Relaxed point defects in Zr6Ir7Ga16 (Fm-3m)

Each is one defect in a periodic cell, named by the atoms that it adds and removes. Nearby atoms may have rearranged, and its site needn't be the most stable one. Unless it was free, the lattice is the bulk crystal's, which may come from another functional.

One interstitial H atom (Ga16HIr7Zr6), relaxed in r2SCAN with the lattice free:
30
Lattice="6.1645 0 -6.1645 -6.1645 -6.1645 0 0 6.1645 -6.1645" pbc="T T T"
Ga 1.946 1.944 -10.448
Ga 4.278 4.276 -10.448
Zr 0.03 0.028 -9.992
Ga 4.278 1.944 -8.116
Ga 1.946 4.276 -8.116
Ga -1.479 -1.481 -7.708
Ga 1.539 -1.481 -7.708
Ga -1.479 1.537 -7.708
Ga 1.539 1.537 -7.708
Zr 0.03 -3.764 -6.2
Ir -3.052 -3.055 -6.2
Zr -3.762 0.028 -6.2
Ir 0.03 0.028 -6.2
Zr 3.822 0.028 -6.2
Zr 0.03 3.82 -6.2
Ga -1.479 -1.481 -4.691
Ga 1.539 -1.481 -4.691
Ga -1.479 1.537 -4.691
Ga 1.539 1.537 -4.691
Ga -1.886 -4.22 -4.283
Ga -4.218 -1.889 -4.283
Ir -3.052 -6.137 -3.117
Ir -6.134 -3.055 -3.117
Ir 0.03 -3.055 -3.117
Ir -3.052 0.028 -3.117
Zr 0.03 0.028 -2.407
Ga -4.218 -4.22 -1.951
Ga -1.886 -1.889 -1.951
H -6.134 -6.137 -0.035
Ir -3.052 -3.055 -0.035
